Relaxed structures from a DFT study of Cu on Ru's site at the basal ⟨a⟩ edge dislocation in Ru (P63/mmc)

They can include metastable forms and reference structures, such as a clean host or a free molecule. Learned potentials proposed many of the starting structures, and made any amorphous part.

The defect in the dipole's cell (CuRu743), relaxed in PBEsol with the first 504 atoms held:
744
Lattice="41.8698 0 0 0.0729 25.5336 2.3305 0 0 9.3219" pbc="T T T"
Ru 9.901 5.577 0.554
Ru 4.471 1.298 0.74
Ru 15.733 1.311 0.733
Ru 7.262 1.406 0.698
Ru 10.095 1.443 0.69
Ru 12.938 1.419 0.696
Ru 4.173 5.471 0.749
Ru 16.022 5.474 0.738
Ru 7.103 5.578 0.681
Ru 13.245 5.621 0.669
Ru 24.102 0.865 0.804
Ru 21.319 1.009 0.784
Ru 1.676 1.15 0.764
Ru 18.534 1.159 0.763
Ru 29.698 4.915 0.788
Ru 32.416 4.92 0.789
Ru 26.981 4.971 0.786
Ru 35.134 4.976 0.785
Ru 24.264 5.072 0.781
Ru 37.849 5.077 0.781
Ru 21.541 5.201 0.775
Ru 40.57 5.202 0.775
Ru 1.43 5.335 0.768
Ru 18.815 5.339 0.767
Ru 8.628 3.496 1.405
Ru 11.547 3.532 1.365
Ru 0.19 3.17 1.537
Ru 20.036 3.173 1.536
Ru 2.963 3.311 1.514
Ru 17.249 3.324 1.504
Ru 5.788 3.47 1.456
Ru 14.428 3.473 1.461
Ru 31.063 7.032 1.546
Ru 25.691 7.139 1.548
Ru 28.376 7.061 1.546
Ru 33.751 7.065 1.547
Ru 36.436 7.144 1.549
Ru 25.809 11.398 1.529
Ru 23.187 11.537 1.545
Ru 23.345 15.846 1.531
Ru 25.554 2.906 1.566
Ru 22.799 3.031 1.552
Ru 23.013 7.254 1.551
Ru 39.115 7.257 1.551
Ru 20.35 7.39 1.56
Ru 41.782 7.389 1.557
Ru 2.553 7.53 1.575
Ru 17.712 7.539 1.58
Ru 5.15 7.698 1.622
Ru 15.136 7.723 1.636
Ru 20.576 11.691 1.563
Ru 41.578 11.687 1.561
Ru 2.316 11.837 1.58
Ru 17.971 11.848 1.583
Ru 4.92 11.984 1.602
Ru 15.368 11.998 1.605
Ru 7.533 12.089 1.621
Ru 10.146 12.115 1.636
Ru 12.755 12.094 1.623
Ru 20.738 16.004 1.55
Ru 2.19 16.139 1.56
Ru 18.112 16.15 1.561
Ru 4.835 16.262 1.568
Ru 7.493 16.35 1.574
Ru 15.468 16.273 1.569
Ru 10.153 16.38 1.577
Ru 12.812 16.356 1.575
Ru 7.663 7.888 1.708
Ru 12.62 7.874 1.74
Ru 10.159 7.818 1.769
Ru 11.422 5.6 2.842
Ru 8.68 5.588 2.918
Ru 8.665 1.425 3.028
Ru 11.523 1.447 3.008
Ru 14.332 1.374 3.049
Ru 5.598 5.536 3.048
Ru 25.491 0.802 3.143
Ru 22.711 0.936 3.125
Ru 19.927 1.083 3.104
Ru 3.072 1.224 3.084
Ru 17.135 1.235 3.081
Ru 5.876 1.366 3.051
Ru 28.34 4.937 3.118
Ru 31.057 4.91 3.119
Ru 25.622 5.018 3.114
Ru 36.492 5.023 3.114
Ru 22.904 5.135 3.109
Ru 39.209 5.138 3.109
Ru 0.062 5.268 3.103
Ru 20.179 5.269 3.102
Ru 2.804 5.402 3.094
Ru 17.424 5.408 3.087
Ru 14.637 5.551 3.055
Ru 28.409 9.181 3.082
Ru 31.069 9.156 3.08
Ru 33.728 9.185 3.083
Ru 25.753 9.265 3.088
Ru 36.386 9.271 3.089
Ru 23.11 9.389 3.096
Ru 39.031 9.393 3.096
Ru 20.483 9.535 3.108
Ru 41.662 9.532 3.106
Ru 2.405 9.682 3.123
Ru 17.877 9.694 3.126
Ru 23.251 13.691 3.074
Ru 20.646 13.848 3.094
Ru 2.259 13.991 3.11
Ru 18.035 14.002 3.112
Ru 4.883 14.128 3.126
Ru 15.413 14.139 3.127
Ru 7.516 14.218 3.138
Ru 12.781 14.225 3.141
Ru 10.149 14.255 3.145
Ru 23.505 17.998 3.076
Ru 20.871 18.149 3.099
Ru 18.208 18.285 3.106
Ru 4.784 18.389 3.108
Ru 15.529 18.399 3.109
Ru 7.47 18.469 3.11
Ru 10.157 18.503 3.111
Ru 12.845 18.476 3.11
Ru 21.185 22.365 3.122
Ru 18.419 22.509 3.104
Ru 4.67 22.621 3.091
Ru 15.664 22.633 3.09
Ru 7.418 22.709 3.08
Ru 10.166 22.745 3.076
Ru 12.916 22.717 3.08
Ru 4.992 9.849 3.151
Ru 15.295 9.866 3.158
Ru 7.577 9.971 3.202
Ru 10.145 9.992 3.228
Ru 12.716 9.982 3.209
Ru 10.095 3.496 3.707
Ru 12.965 3.523 3.729
Ru 4.374 3.387 3.818
Ru 15.847 3.402 3.819
Ru 7.219 3.535 3.766
Ru 6.004 24.78 3.836
Ru 14.339 24.794 3.835
Ru 8.776 24.852 3.818
Ru 11.563 24.857 3.816
Ru 26.929 2.857 3.902
Ru 24.178 2.965 3.89
Ru 21.42 3.101 3.875
Ru 40.679 3.101 3.876
Ru 1.574 3.241 3.858
Ru 18.645 3.248 3.851
Ru 29.719 7.038 3.877
Ru 32.407 7.041 3.877
Ru 27.032 7.095 3.877
Ru 35.094 7.098 3.878
Ru 24.351 7.192 3.88
Ru 37.776 7.198 3.88
Ru 21.679 7.32 3.885
Ru 40.451 7.322 3.884
Ru 1.236 7.458 3.894
Ru 19.028 7.463 3.896
Ru 3.858 7.61 3.922
Ru 16.419 7.627 3.931
Ru 27.124 11.348 3.852
Ru 24.496 11.463 3.868
Ru 21.881 11.614 3.884
Ru 1.012 11.762 3.901
Ru 19.273 11.769 3.903
Ru 3.618 11.914 3.922
Ru 16.671 11.926 3.925
Ru 6.225 12.043 3.942
Ru 14.065 12.057 3.946
Ru 22.046 15.927 3.871
Ru 19.427 16.079 3.886
Ru 3.511 16.205 3.895
Ru 16.792 16.215 3.895
Ru 6.163 16.311 3.901
Ru 14.141 16.321 3.902
Ru 8.823 16.374 3.906
Ru 11.482 16.376 3.906
Ru 22.414 20.2 3.89
Ru 19.677 20.339 3.882
Ru 3.369 20.455 3.876
Ru 16.955 20.466 3.876
Ru 6.086 20.557 3.871
Ru 8.803 20.618 3.868
Ru 11.521 20.618 3.868
Ru 14.239 20.567 3.871
Ru 22.684 24.381 3.895
Ru 19.899 24.53 3.872
Ru 3.228 24.663 3.855
Ru 17.116 24.674 3.852
Ru 6.408 7.809 3.983
Ru 13.884 7.835 4.021
Ru 8.841 12.116 3.961
Ru 11.449 12.112 3.962
Ru 8.9 7.882 4.086
Ru 11.399 7.853 4.086
Ru 10.269 5.571 5.209
Ru 13.051 5.58 5.301
Ru 21.319 1.009 5.445
Ru 1.677 1.151 5.426
Ru 18.533 1.158 5.423
Ru 4.471 1.296 5.399
Ru 15.732 1.314 5.398
Ru 7.263 1.408 5.362
Ru 10.099 1.441 5.35
Ru 12.938 1.415 5.354
Ru 29.699 4.918 5.45
Ru 32.417 4.917 5.449
Ru 26.981 4.971 5.446
Ru 35.133 4.976 5.447
Ru 24.264 5.072 5.442
Ru 37.85 5.078 5.442
Ru 21.542 5.2 5.436
Ru 40.57 5.203 5.437
Ru 1.424 5.335 5.429
Ru 18.805 5.34 5.428
Ru 4.2 5.466 5.408
Ru 16.055 5.485 5.403
Ru 6.974 5.611 5.356
Ru 27.08 9.217 5.416
Ru 29.738 9.161 5.411
Ru 32.398 9.161 5.412
Ru 35.058 9.222 5.416
Ru 24.429 9.324 5.422
Ru 37.711 9.328 5.423
Ru 21.794 9.461 5.431
Ru 40.349 9.462 5.431
Ru 1.101 9.605 5.444
Ru 19.177 9.613 5.447
Ru 24.552 13.614 5.393
Ru 21.949 13.77 5.415
Ru 19.341 13.926 5.434
Ru 3.57 14.062 5.449
Ru 22.193 18.076 5.422
Ru 19.542 18.219 5.433
Ru 3.444 18.335 5.437
Ru 16.87 18.346 5.438
Ru 6.126 18.435 5.439
Ru 14.188 18.442 5.44
Ru 8.813 18.493 5.441
Ru 11.502 18.498 5.441
Ru 19.799 22.439 5.442
Ru 3.295 22.563 5.428
Ru 17.041 22.574 5.428
Ru 6.044 22.671 5.416
Ru 8.793 22.734 5.408
Ru 11.54 22.739 5.406
Ru 14.29 22.681 5.415
Ru 24.102 0.865 5.465
Ru 3.703 9.761 5.466
Ru 16.585 9.782 5.469
Ru 6.28 9.925 5.505
Ru 14.003 9.938 5.516
Ru 16.725 14.076 5.45
Ru 6.198 14.183 5.463
Ru 8.833 14.246 5.474
Ru 14.098 14.19 5.466
Ru 11.465 14.251 5.474
Ru 22.573 22.291 5.466
Ru 8.864 9.995 5.552
Ru 11.425 9.997 5.553
Ru 8.654 3.524 6.037
Ru 5.778 3.46 6.131
Ru 11.563 3.492 6.06
Ru 14.411 3.491 6.104
Ru 10.173 24.868 6.145
Ru 25.555 2.905 6.227
Ru 22.8 3.03 6.213
Ru 0.189 3.17 6.199
Ru 20.034 3.174 6.195
Ru 2.968 3.313 6.171
Ru 17.253 3.323 6.17
Ru 31.063 7.032 6.207
Ru 25.691 7.139 6.209
Ru 28.375 7.061 6.207
Ru 33.75 7.065 6.208
Ru 36.436 7.144 6.209
Ru 23.013 7.254 6.212
Ru 39.115 7.258 6.212
Ru 20.35 7.39 6.219
Ru 41.782 7.389 6.219
Ru 2.556 7.528 6.234
Ru 17.717 7.541 6.242
Ru 25.809 11.4 6.19
Ru 23.187 11.538 6.206
Ru 20.576 11.691 6.224
Ru 41.578 11.687 6.222
Ru 2.316 11.837 6.241
Ru 17.971 11.849 6.244
Ru 23.345 15.846 6.192
Ru 20.739 16.005 6.21
Ru 2.19 16.139 6.221
Ru 18.112 16.15 6.222
Ru 4.835 16.262 6.229
Ru 7.493 16.349 6.235
Ru 15.468 16.273 6.23
Ru 10.152 16.38 6.238
Ru 12.812 16.356 6.235
Ru 21.04 20.27 6.215
Ru 18.316 20.404 6.209
Ru 4.727 20.509 6.204
Ru 15.597 20.52 6.204
Ru 7.445 20.594 6.2
Ru 10.162 20.626 6.198
Ru 12.879 20.6 6.2
Ru 24.083 24.305 6.236
Ru 21.291 24.456 6.213
Ru 1.84 24.595 6.194
Ru 18.507 24.604 6.193
Ru 4.617 24.726 6.174
Ru 15.727 24.736 6.174
Ru 7.388 24.823 6.159
Ru 12.949 24.831 6.153
Ru 5.148 7.696 6.282
Ru 15.139 7.734 6.302
Ru 4.92 11.984 6.263
Ru 15.369 11.998 6.266
Ru 7.533 12.088 6.28
Ru 10.145 12.115 6.297
Ru 12.755 12.094 6.286
Ru 10.139 7.82 6.431
Ru 7.669 7.877 6.381
Ru 12.633 7.89 6.387
Ru 8.727 5.606 7.514
Ru 11.46 5.591 7.553
Ru 3.073 1.223 7.745
Ru 17.135 1.237 7.741
Ru 5.872 1.363 7.715
Ru 8.673 1.441 7.674
Ru 11.529 1.432 7.689
Ru 14.325 1.382 7.705
Ru 5.578 5.539 7.727
Ru 14.614 5.551 7.693
Ru 28.409 9.181 7.743
Ru 31.068 9.156 7.74
Ru 33.728 9.184 7.744
Ru 25.753 9.266 7.749
Ru 23.251 13.691 7.735
Ru 23.509 18.001 7.739
Ru 7.418 22.709 7.742
Ru 10.167 22.744 7.737
Ru 12.915 22.716 7.74
Ru 25.493 0.8 7.807
Ru 22.712 0.935 7.785
Ru 19.926 1.083 7.765
Ru 28.34 4.937 7.779
Ru 31.057 4.91 7.78
Ru 25.622 5.018 7.775
Ru 36.492 5.023 7.775
Ru 22.904 5.135 7.77
Ru 39.209 5.138 7.77
Ru 0.06 5.268 7.764
Ru 20.178 5.269 7.763
Ru 2.807 5.401 7.752
Ru 17.427 5.41 7.752
Ru 36.386 9.271 7.75
Ru 23.109 9.389 7.757
Ru 39.031 9.393 7.757
Ru 20.483 9.535 7.768
Ru 41.662 9.532 7.768
Ru 2.405 9.682 7.783
Ru 17.878 9.694 7.788
Ru 4.992 9.846 7.812
Ru 15.296 9.871 7.82
Ru 20.646 13.849 7.755
Ru 2.259 13.991 7.771
Ru 18.035 14.002 7.772
Ru 4.883 14.127 7.786
Ru 15.413 14.14 7.789
Ru 7.516 14.219 7.8
Ru 12.781 14.225 7.801
Ru 10.149 14.255 7.806
Ru 20.871 18.149 7.758
Ru 18.207 18.285 7.767
Ru 4.785 18.389 7.769
Ru 15.53 18.399 7.77
Ru 7.469 18.47 7.771
Ru 10.158 18.503 7.772
Ru 12.845 18.476 7.771
Ru 21.182 22.366 7.782
Ru 18.419 22.508 7.765
Ru 4.671 22.622 7.751
Ru 15.664 22.633 7.752
Ru 7.572 9.978 7.861
Ru 10.147 9.992 7.889
Ru 12.711 9.979 7.872
Ru 7.233 3.523 8.403
Ru 10.09 3.501 8.373
Ru 12.978 3.547 8.415
Ru 21.419 3.101 8.536
Ru 40.678 3.101 8.538
Ru 1.576 3.241 8.517
Ru 18.647 3.249 8.515
Ru 4.365 3.387 8.488
Ru 15.836 3.402 8.469
Ru 29.719 7.039 8.538
Ru 32.407 7.04 8.538
Ru 27.032 7.094 8.539
Ru 35.094 7.1 8.539
Ru 24.351 7.193 8.541
Ru 37.776 7.197 8.541
Ru 21.679 7.32 8.545
Ru 40.451 7.322 8.545
Ru 27.124 11.346 8.514
Ru 24.496 11.464 8.529
Ru 21.881 11.613 8.545
Ru 22.045 15.927 8.533
Ru 19.428 16.078 8.547
Ru 19.678 20.338 8.543
Ru 3.37 20.455 8.537
Ru 16.956 20.466 8.537
Ru 6.086 20.557 8.532
Ru 8.803 20.615 8.529
Ru 11.521 20.622 8.529
Ru 14.238 20.566 8.532
Ru 19.899 24.531 8.533
Ru 3.229 24.663 8.515
Ru 17.116 24.675 8.513
Ru 6.003 24.781 8.498
Ru 8.778 24.85 8.479
Ru 14.338 24.793 8.495
Ru 11.565 24.858 8.479
Ru 26.929 2.857 8.563
Ru 24.178 2.964 8.551
Ru 1.237 7.458 8.554
Ru 19.03 7.463 8.559
Ru 3.858 7.607 8.583
Ru 16.42 7.631 8.595
Ru 1.012 11.762 8.562
Ru 19.273 11.769 8.564
Ru 3.618 11.912 8.583
Ru 16.671 11.928 8.587
Ru 6.224 12.047 8.604
Ru 8.841 12.112 8.62
Ru 11.449 12.118 8.625
Ru 14.064 12.053 8.607
Ru 3.511 16.204 8.556
Ru 16.792 16.216 8.557
Ru 6.163 16.312 8.562
Ru 14.141 16.32 8.564
Ru 8.823 16.373 8.567
Ru 11.483 16.377 8.567
Ru 22.405 20.2 8.551
Ru 22.684 24.38 8.554
Ru 6.411 7.811 8.66
Ru 13.888 7.837 8.66
Ru 8.905 7.877 8.739
Ru 11.405 7.865 8.753
Ru 27.08 9.218 10.076
Ru 29.738 9.159 10.072
Ru 32.398 9.162 10.073
Ru 35.058 9.221 10.077
Ru 24.429 9.323 10.083
Ru 37.71 9.328 10.084
Ru 21.794 9.461 10.093
Ru 40.349 9.461 10.092
Ru 1.102 9.605 10.105
Ru 19.177 9.613 10.107
Ru 3.701 9.763 10.126
Ru 16.581 9.779 10.133
Ru 24.551 13.611 10.053
Ru 21.949 13.771 10.076
Ru 19.341 13.926 10.095
Ru 3.57 14.063 10.11
Ru 16.725 14.075 10.112
Ru 6.198 14.181 10.124
Ru 8.833 14.248 10.134
Ru 11.465 14.249 10.136
Ru 14.098 14.192 10.126
Ru 22.192 18.076 10.081
Ru 19.542 18.219 10.095
Ru 3.444 18.335 10.098
Ru 16.87 18.346 10.099
Ru 6.126 18.434 10.101
Ru 14.188 18.444 10.101
Ru 8.813 18.495 10.102
Ru 11.502 18.497 10.102
Ru 22.571 22.291 10.124
Ru 19.8 22.439 10.104
Ru 3.295 22.563 10.089
Ru 17.041 22.575 10.089
Ru 6.044 22.671 10.077
Ru 8.793 22.735 10.068
Ru 11.541 22.739 10.069
Ru 14.289 22.68 10.076
Ru 6.283 9.923 10.167
Ru 14.004 9.938 10.177
Ru 8.863 10.001 10.21
Ru 11.424 9.991 10.218
Ru 4.617 24.724 10.837
Ru 15.725 24.739 10.833
Ru 7.392 24.823 10.816
Ru 12.953 24.833 10.817
Ru 10.167 24.869 10.807
Ru 21.041 20.27 10.877
Ru 18.316 20.404 10.87
Ru 4.728 20.509 10.865
Ru 15.597 20.52 10.865
Ru 7.445 20.593 10.861
Ru 10.162 20.626 10.859
Ru 12.88 20.6 10.861
Ru 24.082 24.303 10.898
Ru 21.292 24.456 10.874
Ru 1.84 24.595 10.855
Ru 18.506 24.604 10.854
Ru 26.875 0.75 0.822
Ru 29.648 0.684 0.841
Ru 32.435 0.682 0.842
Ru 35.21 0.745 0.823
Ru 37.984 0.863 0.805
Ru 40.764 1.006 0.785
Ru 28.518 15.561 1.447
Ru 31.085 15.552 1.425
Ru 28.442 11.314 1.516
Ru 31.074 11.283 1.511
Ru 33.706 11.317 1.516
Ru 36.338 11.401 1.53
Ru 38.964 11.537 1.544
Ru 33.656 15.574 1.453
Ru 25.93 15.671 1.5
Ru 36.243 15.67 1.496
Ru 38.826 15.843 1.53
Ru 41.434 15.997 1.549
Ru 28.302 2.823 1.578
Ru 31.051 2.794 1.581
Ru 33.799 2.817 1.578
Ru 36.546 2.909 1.568
Ru 39.297 3.031 1.554
Ru 28.603 17.648 2.932
Ru 31.111 17.733 2.88
Ru 33.603 17.679 2.925
Ru 28.47 13.444 3.033
Ru 31.084 13.427 3.019
Ru 33.691 13.45 3.035
Ru 26.091 17.812 3.022
Ru 36.103 17.803 3.022
Ru 36.594 0.791 3.145
Ru 39.373 0.932 3.125
Ru 0.285 1.077 3.106
Ru 33.775 4.941 3.117
Ru 25.855 13.542 3.052
Ru 36.304 13.547 3.052
Ru 38.911 13.687 3.072
Ru 41.517 13.842 3.093
Ru 38.683 17.989 3.075
Ru 41.314 18.143 3.099
Ru 2.107 18.275 3.105
Ru 23.961 22.217 3.147
Ru 38.241 22.214 3.147
Ru 41.024 22.358 3.123
Ru 1.916 22.499 3.104
Ru 28.266 0.709 3.165
Ru 31.041 0.667 3.175
Ru 33.826 0.707 3.161
Ru 26.792 22.052 3.212
Ru 35.415 22.06 3.212
Ru 29.632 22.05 3.258
Ru 32.52 22.027 3.295
Ru 29.759 11.288 3.843
Ru 32.39 11.291 3.842
Ru 29.805 15.541 3.763
Ru 27.224 15.603 3.803
Ru 32.368 15.558 3.758
Ru 34.95 15.611 3.803
Ru 24.641 15.759 3.849
Ru 37.533 15.754 3.846
Ru 29.678 2.799 3.911
Ru 32.426 2.801 3.91
Ru 35.172 2.862 3.903
Ru 37.92 2.964 3.891
Ru 35.023 11.353 3.853
Ru 37.652 11.465 3.867
Ru 40.272 11.611 3.883
Ru 40.127 15.92 3.871
Ru 0.877 16.07 3.886
Ru 37.056 20.041 3.913
Ru 25.155 20.054 3.914
Ru 39.773 20.195 3.888
Ru 0.652 20.329 3.882
Ru 25.48 24.227 3.92
Ru 36.736 24.222 3.922
Ru 39.534 24.376 3.894
Ru 0.448 24.523 3.874
Cu 34.074 19.941 4.03
Ru 28.141 19.961 4.013
Ru 28.268 24.128 3.964
Ru 31.102 24.099 3.97
Ru 33.94 24.109 3.96
Ru 30.872 19.951 4.122
Ru 29.841 17.678 5.232
Ru 32.341 17.679 5.223
Ru 27.348 17.705 5.304
Ru 34.837 17.721 5.303
Ru 40.763 1.006 5.445
Ru 29.777 13.427 5.355
Ru 32.385 13.428 5.351
Ru 27.16 13.481 5.372
Ru 35 13.49 5.372
Ru 37.607 13.616 5.393
Ru 40.212 13.766 5.414
Ru 0.953 13.917 5.433
Ru 24.807 17.914 5.389
Ru 37.382 17.913 5.389
Ru 39.991 18.07 5.422
Ru 0.772 18.21 5.433
Ru 0.537 22.43 5.443
Ru 26.876 0.748 5.483
Ru 29.65 0.684 5.501
Ru 32.438 0.681 5.502
Ru 35.21 0.746 5.484
Ru 37.984 0.862 5.465
Ru 25.366 22.137 5.498
Ru 36.83 22.127 5.501
Ru 39.637 22.287 5.465
Ru 28.23 22.02 5.585
Ru 31.102 22.04 5.609
Ru 33.972 22.012 5.557
Ru 28.512 15.555 6.112
Ru 31.089 15.555 6.084
Ru 33.654 15.567 6.104
Ru 28.301 2.823 6.237
Ru 31.052 2.792 6.241
Ru 33.799 2.823 6.24
Ru 36.546 2.908 6.228
Ru 39.298 3.031 6.214
Ru 28.442 11.314 6.177
Ru 31.074 11.283 6.171
Ru 33.706 11.316 6.177
Ru 36.338 11.402 6.19
Ru 38.963 11.538 6.205
Ru 25.931 15.675 6.161
Ru 36.236 15.686 6.156
Ru 38.824 15.844 6.192
Ru 41.433 15.997 6.209
Ru 23.791 20.13 6.231
Ru 38.408 20.126 6.231
Ru 41.157 20.262 6.215
Ru 2.008 20.394 6.209
Ru 38.135 24.295 6.237
Ru 40.927 24.45 6.215
Ru 26.576 19.989 6.262
Ru 35.639 19.971 6.28
Ru 29.685 24.09 6.31
Ru 32.541 24.109 6.295
Ru 26.877 24.167 6.27
Ru 35.33 24.158 6.275
Ru 32.443 19.935 6.449
Ru 29.721 19.941 6.472
Ru 31.081 17.721 7.55
Ru 28.612 17.663 7.583
Ru 33.585 17.651 7.591
Ru 28.469 13.444 7.695
Ru 31.08 13.424 7.68
Ru 33.69 13.45 7.692
Ru 25.855 13.542 7.713
Ru 36.305 13.544 7.711
Ru 38.91 13.688 7.734
Ru 26.092 17.819 7.685
Ru 36.095 17.802 7.693
Ru 38.676 17.995 7.738
Ru 28.26 0.71 7.822
Ru 31.045 0.672 7.834
Ru 33.823 0.702 7.828
Ru 36.595 0.802 7.804
Ru 39.375 0.934 7.786
Ru 0.284 1.078 7.767
Ru 33.774 4.939 7.779
Ru 41.517 13.842 7.754
Ru 41.314 18.142 7.758
Ru 2.107 18.275 7.767
Ru 23.965 22.215 7.813
Ru 38.239 22.211 7.812
Ru 41.023 22.359 7.782
Ru 1.916 22.499 7.766
Ru 35.395 22.043 7.871
Ru 26.78 22.068 7.856
Ru 32.558 22.05 7.927
Ru 29.654 22.013 7.952
Ru 29.803 15.545 8.421
Ru 32.367 15.546 8.425
Ru 29.758 11.29 8.503
Ru 32.389 11.29 8.504
Ru 35.022 11.354 8.514
Ru 37.652 11.467 8.528
Ru 40.272 11.611 8.544
Ru 27.221 15.601 8.465
Ru 34.945 15.605 8.465
Ru 24.643 15.762 8.508
Ru 37.53 15.758 8.506
Ru 40.126 15.921 8.532
Ru 0.876 16.07 8.547
Ru 0.647 20.33 8.543
Ru 0.447 24.523 8.534
Ru 29.676 2.8 8.571
Ru 32.425 2.801 8.573
Ru 35.173 2.86 8.565
Ru 37.921 2.966 8.552
Ru 27.959 19.917 8.648
Ru 25.189 20.063 8.578
Ru 37.006 20.056 8.575
Ru 39.788 20.193 8.551
Ru 28.271 24.125 8.621
Ru 31.105 24.099 8.631
Ru 33.947 24.118 8.631
Ru 25.479 24.23 8.585
Ru 36.732 24.222 8.582
Ru 39.535 24.377 8.556
Ru 34.019 19.96 8.684
Ru 31.28 19.966 8.78
Ru 29.836 17.668 9.886
Ru 32.342 17.686 9.894
Ru 29.777 13.421 10.014
Ru 32.386 13.431 10.016
Ru 27.16 13.486 10.034
Ru 34.999 13.49 10.034
Ru 27.345 17.706 9.984
Ru 34.834 17.71 9.961
Ru 24.807 17.91 10.048
Ru 37.38 17.909 10.04
Ru 37.609 13.612 10.053
Ru 40.213 13.766 10.075
Ru 0.953 13.916 10.094
Ru 39.992 18.071 10.082
Ru 0.772 18.21 10.094
Ru 39.636 22.287 10.125
Ru 0.537 22.431 10.104
Ru 28.222 21.998 10.221
Ru 25.374 22.138 10.169
Ru 36.84 22.133 10.16
Ru 31.083 22.05 10.266
Ru 33.972 22.009 10.262
Ru 26.598 19.99 10.945
Ru 35.634 19.966 10.916
Ru 23.788 20.128 10.888
Ru 38.409 20.123 10.889
Ru 41.157 20.263 10.876
Ru 2.008 20.394 10.87
Ru 26.884 24.161 10.934
Ru 35.341 24.159 10.937
Ru 38.136 24.3 10.898
Ru 40.928 24.45 10.876
Ru 29.673 24.114 10.955
Ru 32.526 24.095 10.968
Ru 29.69 19.951 11.081
Ru 32.42 19.955 11.12
